Relaxed crystal structures

KNa2GdBr6 (R3), relaxed in r2SCAN+rVV10:
{"group": "R3", "cell": {"a": 7.505, "c": 19.925}, "sites": [["K", "3a", 0, 0, 0], ["Na", "3a", 0, 0, 0.279], ["Na", "3a", 0, 0, 0.48], ["Gd", "3a", 0, 0, 0.791], ["Br", "9b", 0.0065, 0.4078, 0.0453], ["Br", "9b", 0.0132, 0.702, 0.8756]]}

K3GdBr3Cl3 (R3), relaxed in r2SCAN+rVV10:
{"group": "R3", "cell": {"a": 7.838, "c": 19.457}, "sites": [["K", "3a", 0, 0, 0], ["K", "3a", 0, 0, 0.2301], ["K", "3a", 0, 0, 0.501], ["Gd", "3a", 0, 0, 0.7081], ["Br", "9b", 0.006, 0.396, 0.4531], ["Cl", "9b", 0.0731, 0.685, 0.2907]]}

KGd(CO3)2 (C2/c), relaxed in r2SCAN+rVV10:
{"group": "C2/c", "cell": {"a": 8.423, "b": 9.639, "c": 6.876, "beta": 110.5}, "sites": [["K", "4e", 0, 0.1277, 0.25], ["Gd", "4e", 0, 0.5983, 0.25], ["C", "8f", 0.2348, 0.3795, 0.2647], ["O", "8f", 0.0893, 0.3832, 0.1123], ["O", "8f", 0.1699, 0.2259, 0.7068], ["O", "8f", 0.2278, 0.0156, 0.6133]]}

K2Gd2Sb2Se9 (C2/m), relaxed in r2SCAN+rVV10:
{"group": "C2/m", "cell": {"a": 22.82, "b": 8.374, "c": 20.846, "beta": 123.08}, "sites": [["K", "8j", 0.113, 0.2503, 0.4425], ["K", "8j", 0.1711, 0.2477, 0.058], ["Gd", "8j", 0.0898, 0.2507, 0.7984], ["Gd", "8j", 0.2084, 0.2508, 0.2985], ["Sb", "4i", 0.0312, 0, 0.1081], ["Sb", "4i", 0.0757, 0, 0.6086], ["Sb", "4i", 0.4022, 0, 0.3648], ["Sb", "4i", 0.4611, 0, 0.8644], ["Se", "4g", 0, 0.2282, 0], ["Se", "4h", 0, 0.228, 0.5], ["Se", "4i", 0.0091, 0, 0.679], ["Se", "4i", 0.1082, 0, 0.9073], ["Se", "4i", 0.1675, 0, 0.178], ["Se", "4i", 0.1776, 0, 0.3739], ["Se", "4i", 0.1959, 0, 0.8756], ["Se", "4i", 0.1981, 0, 0.5906], ["Se", "4i", 0.2979, 0, 0.4123], ["Se", "4i", 0.3056, 0, 0.1234], ["Se", "4i", 0.3166, 0, 0.6213], ["Se", "4i", 0.3289, 0, 0.8188], ["Se", "4i", 0.3876, 0, 0.0851], ["Se", "4i", 0.4888, 0, 0.32], ["Se", "8j", 0.0528, 0.2574, 0.2214], ["Se", "8j", 0.1688, 0.2571, 0.7214]]}

K3GdI6 (P21/c), relaxed in r2SCAN+rVV10:
{"group": "P2_1/n", "cell": {"a": 7.974, "b": 8.986, "c": 11.926, "beta": 91.34}, "sites": [["Gd", "2a", 0, 0, 0], ["K", "2d", 0, 0, 0.5], ["K", "4e", 0.5485, 0.8931, 0.2503], ["I", "4e", 0.1466, 0.0477, 0.236], ["I", "4e", 0.6823, 0.1659, 0.0634], ["I", "4e", 0.1494, 0.2981, 0.929]]}

KNa2GdI6 (C2), relaxed in r2SCAN+rVV10:
{"group": "C2", "cell": {"a": 7.781, "b": 13.53, "c": 8.424, "beta": 108.77}, "sites": [["K", "2a", 0, 0, 0], ["Na", "2b", 0, 0.159, 0.5], ["Na", "2b", 0, 0.4944, 0.5], ["Gd", "2b", 0, 0.8282, 0.5], ["I", "4c", 0.2421, 0.9871, 0.7228], ["I", "4c", 0.2362, 0.6689, 0.7232], ["I", "4c", 0.2453, 0.8252, 0.2785]]}

KNa2GdI6 (R3), relaxed in r2SCAN+rVV10:
{"group": "R3", "cell": {"a": 8.071, "c": 21.647}, "sites": [["K", "3a", 0, 0, 0], ["Na", "3a", 0, 0, 0.2881], ["Na", "3a", 0, 0, 0.4832], ["Gd", "3a", 0, 0, 0.7993], ["I", "9b", 0.0022, 0.3966, 0.0522], ["I", "9b", 0.0113, 0.6967, 0.8822]]}

K3GdBr3Cl3 (P21), relaxed in r2SCAN+rVV10:
{"group": "P2_1", "cell": {"a": 7.412, "b": 8.078, "c": 10.872, "beta": 90.14}, "sites": [["Gd", "2a", 0.7322, 0, 0.7473], ["K", "2a", 0.7514, 0.0333, 0.2688], ["K", "2a", 0.2927, 0.924, 0.0221], ["K", "2a", 0.2179, 0.1025, 0.5198], ["Br", "2a", 0.8741, 0.049, 0.9859], ["Br", "2a", 0.4156, 0.1807, 0.8057], ["Br", "2a", 0.8909, 0.3088, 0.6805], ["Cl", "2a", 0.599, 0.947, 0.5224], ["Cl", "2a", 0.0186, 0.8318, 0.6736], ["Cl", "2a", 0.5686, 0.7285, 0.8274]]}
